Relaxed structures from a DFT study of BH2 adsorbed on Rh(111)

They can include metastable forms and reference structures, such as a clean host or a free molecule. Learned potentials proposed many of the starting structures, and made any amorphous part.

A slab (BH2Rh64), relaxed in rev-vdW-DF2 with the first 32 atoms held:
67
Lattice="10.7803 0 0 -5.3901 9.336 0 0 0 22.5" pbc="T T F"
Rh 0 1.556 6
Rh 2.695 1.556 6
Rh 5.39 1.556 6
Rh 8.085 1.556 6
Rh -1.347 3.89 6
Rh 1.347 3.89 6
Rh 4.043 3.89 6
Rh 6.738 3.89 6
Rh -2.695 6.224 6
Rh 0 6.224 6
Rh 2.695 6.224 6
Rh 5.39 6.224 6
Rh -4.043 8.558 6
Rh -1.348 8.558 6
Rh 1.348 8.558 6
Rh 4.043 8.558 6
Rh 1.347 0.778 8.2
Rh 4.043 0.778 8.2
Rh 6.738 0.778 8.2
Rh 9.433 0.778 8.2
Rh 0 3.112 8.2
Rh 2.695 3.112 8.2
Rh 5.39 3.112 8.2
Rh 8.085 3.112 8.2
Rh -1.347 5.446 8.2
Rh 1.347 5.446 8.2
Rh 4.043 5.446 8.2
Rh 6.738 5.446 8.2
Rh -2.695 7.78 8.2
Rh 0 7.78 8.2
Rh 2.695 7.78 8.2
Rh 5.39 7.78 8.2
Rh 2.694 0.001 10.358
Rh 5.373 0.006 10.365
Rh 8.079 0.002 10.367
Rh -1.345 2.332 10.359
Rh 1.355 2.326 10.387
Rh 4.037 2.328 10.377
Rh 6.727 2.335 10.36
Rh -2.701 4.677 10.36
Rh -0.005 4.673 10.367
Rh 2.688 4.67 10.364
Rh 5.38 4.674 10.362
Rh -4.04 7.01 10.377
Rh -1.361 7.013 10.365
Rh 1.339 7.007 10.364
Rh 4.037 7.007 10.364
Rh -5.379 9.334 10.387
Rh -0.051 1.585 12.529
Rh 5.413 1.574 12.527
Rh 8.073 1.563 12.526
Rh -1.359 3.897 12.526
Rh 1.327 3.92 12.533
Rh 4.042 3.911 12.529
Rh 6.731 3.894 12.526
Rh -2.699 6.195 12.527
Rh -0.009 6.227 12.536
Rh 2.685 6.23 12.529
Rh 5.372 6.214 12.529
Rh 1.34 8.564 12.536
Rh 4.006 8.561 12.533
Rh 2.687 1.633 12.604
Rh -4.113 8.527 12.604
Rh -1.293 8.526 12.612
B 2.685 0.006 13.845
H 2.805 1.211 14.366
H -3.69 8.635 14.365

A slab (BH2Rh64), relaxed in rev-vdW-DF2 with the first 32 atoms held:
67
Lattice="10.7803 0 0 -5.3901 9.336 0 0 0 22.5" pbc="T T F"
Rh 0 1.556 6
Rh 2.695 1.556 6
Rh 5.39 1.556 6
Rh 8.085 1.556 6
Rh -1.347 3.89 6
Rh 1.347 3.89 6
Rh 4.043 3.89 6
Rh 6.738 3.89 6
Rh -2.695 6.224 6
Rh 0 6.224 6
Rh 2.695 6.224 6
Rh 5.39 6.224 6
Rh -4.043 8.558 6
Rh -1.348 8.558 6
Rh 1.348 8.558 6
Rh 4.043 8.558 6
Rh 1.347 0.778 8.2
Rh 4.043 0.778 8.2
Rh 6.738 0.778 8.2
Rh 9.433 0.778 8.2
Rh 0 3.112 8.2
Rh 2.695 3.112 8.2
Rh 5.39 3.112 8.2
Rh 8.085 3.112 8.2
Rh -1.347 5.446 8.2
Rh 1.347 5.446 8.2
Rh 4.043 5.446 8.2
Rh 6.738 5.446 8.2
Rh -2.695 7.78 8.2
Rh 0 7.78 8.2
Rh 2.695 7.78 8.2
Rh 5.39 7.78 8.2
Rh 2.679 0 10.378
Rh 5.382 0.002 10.37
Rh 8.086 0.009 10.36
Rh 10.767 0.007 10.366
Rh 1.342 2.326 10.37
Rh 4.033 2.332 10.366
Rh 6.734 2.336 10.364
Rh 9.426 2.329 10.36
Rh -0.003 4.668 10.365
Rh 2.69 4.671 10.366
Rh 5.387 4.677 10.366
Rh 8.08 4.675 10.37
Rh -4.051 7.015 10.377
Rh -1.355 7.006 10.365
Rh 1.346 7.005 10.365
Rh 4.047 7.01 10.37
Rh 2.712 1.574 12.531
Rh 5.384 1.56 12.53
Rh 8.059 1.571 12.527
Rh -1.347 3.888 12.533
Rh 1.341 3.896 12.535
Rh 4.037 3.893 12.528
Rh 6.731 3.893 12.531
Rh -2.693 6.212 12.534
Rh -0.005 6.227 12.529
Rh 2.687 6.227 12.535
Rh 5.383 6.201 12.531
Rh -1.336 8.562 12.534
Rh 1.35 8.559 12.533
Rh -0.013 1.603 12.598
Rh -4.018 8.543 12.619
Rh 3.995 8.546 12.599
B -5.386 9.334 13.975
H -4.1 8.588 14.248
H 10.467 0.185 15.124

A slab (BH2Rh64), relaxed in rev-vdW-DF2 with the first 32 atoms held:
67
Lattice="10.7803 0 0 -5.3901 9.336 0 0 0 22.5" pbc="T T F"
Rh 0 1.556 6
Rh 2.695 1.556 6
Rh 5.39 1.556 6
Rh 8.085 1.556 6
Rh -1.347 3.89 6
Rh 1.347 3.89 6
Rh 4.043 3.89 6
Rh 6.738 3.89 6
Rh -2.695 6.224 6
Rh 0 6.224 6
Rh 2.695 6.224 6
Rh 5.39 6.224 6
Rh -4.043 8.558 6
Rh -1.348 8.558 6
Rh 1.348 8.558 6
Rh 4.043 8.558 6
Rh 1.347 0.778 8.2
Rh 4.043 0.778 8.2
Rh 6.738 0.778 8.2
Rh 9.433 0.778 8.2
Rh 0 3.112 8.2
Rh 2.695 3.112 8.2
Rh 5.39 3.112 8.2
Rh 8.085 3.112 8.2
Rh -1.347 5.446 8.2
Rh 1.347 5.446 8.2
Rh 4.043 5.446 8.2
Rh 6.738 5.446 8.2
Rh -2.695 7.78 8.2
Rh 0 7.78 8.2
Rh 2.695 7.78 8.2
Rh 5.39 7.78 8.2
Rh -0.005 9.334 10.346
Rh 2.693 0.008 10.364
Rh 8.076 0.006 10.363
Rh 10.774 0.006 10.362
Rh 1.347 2.34 10.363
Rh 4.046 2.335 10.375
Rh 6.724 2.334 10.373
Rh 9.422 2.341 10.365
Rh -0.005 4.675 10.364
Rh 2.698 4.669 10.377
Rh 5.385 4.663 10.374
Rh 8.07 4.668 10.379
Rh -1.352 7.008 10.363
Rh 1.343 7.006 10.365
Rh 4.041 7 10.363
Rh 6.73 7 10.366
Rh 2.655 1.543 12.528
Rh 8.11 1.54 12.529
Rh -0.007 1.565 12.528
Rh -1.342 3.904 12.531
Rh 1.323 3.902 12.53
Rh -2.695 6.246 12.527
Rh -0.01 6.242 12.53
Rh 2.677 6.25 12.529
Rh 5.38 6.272 12.528
Rh -4.048 8.564 12.526
Rh -1.348 8.583 12.527
Rh 1.331 8.582 12.53
Rh 4.033 8.564 12.525
Rh 5.386 1.551 12.624
Rh 3.97 3.922 12.631
Rh 6.791 3.913 12.631
B 5.373 3.141 13.92
H 4.276 3.633 14.422
H 6.476 3.622 14.421

A slab (BH2Rh64), relaxed in rev-vdW-DF2 with the first 32 atoms held:
67
Lattice="10.7803 0 0 -5.3901 9.336 0 0 0 22.5" pbc="T T F"
Rh 0 1.556 6
Rh 2.695 1.556 6
Rh 5.39 1.556 6
Rh 8.085 1.556 6
Rh -1.347 3.89 6
Rh 1.347 3.89 6
Rh 4.043 3.89 6
Rh 6.738 3.89 6
Rh -2.695 6.224 6
Rh 0 6.224 6
Rh 2.695 6.224 6
Rh 5.39 6.224 6
Rh -4.043 8.558 6
Rh -1.348 8.558 6
Rh 1.348 8.558 6
Rh 4.043 8.558 6
Rh 1.347 0.778 8.2
Rh 4.043 0.778 8.2
Rh 6.738 0.778 8.2
Rh 9.433 0.778 8.2
Rh 0 3.112 8.2
Rh 2.695 3.112 8.2
Rh 5.39 3.112 8.2
Rh 8.085 3.112 8.2
Rh -1.347 5.446 8.2
Rh 1.347 5.446 8.2
Rh 4.043 5.446 8.2
Rh 6.738 5.446 8.2
Rh -2.695 7.78 8.2
Rh 0 7.78 8.2
Rh 2.695 7.78 8.2
Rh 5.39 7.78 8.2
Rh 1.331 2.341 10.341
Rh 6.744 2.341 10.344
Rh 0.003 0 10.367
Rh 2.693 0.013 10.38
Rh 5.382 0.011 10.378
Rh 8.074 0.003 10.367
Rh 4.037 2.329 10.379
Rh 9.428 2.336 10.368
Rh -2.697 4.673 10.369
Rh -0.009 4.674 10.371
Rh 2.691 4.666 10.366
Rh 5.385 4.666 10.366
Rh -4.042 7.008 10.368
Rh -1.353 7.014 10.38
Rh 1.336 7.009 10.367
Rh 4.036 7.004 10.361
Rh 0.001 1.556 12.527
Rh 8.066 1.556 12.528
Rh -1.355 3.884 12.535
Rh 1.352 3.874 12.528
Rh 4.033 3.915 12.537
Rh 6.72 3.873 12.528
Rh -2.706 6.212 12.529
Rh -0.002 6.211 12.531
Rh 2.688 6.223 12.528
Rh 5.385 6.221 12.529
Rh -4.083 8.547 12.538
Rh 1.372 8.545 12.539
Rh 4.036 8.561 12.527
Rh 2.68 1.564 12.612
Rh 5.385 1.556 12.604
Rh -1.35 8.532 12.634
B 4.024 0.768 14.032
H -1.359 8.651 14.273
H 4.021 1.131 15.182
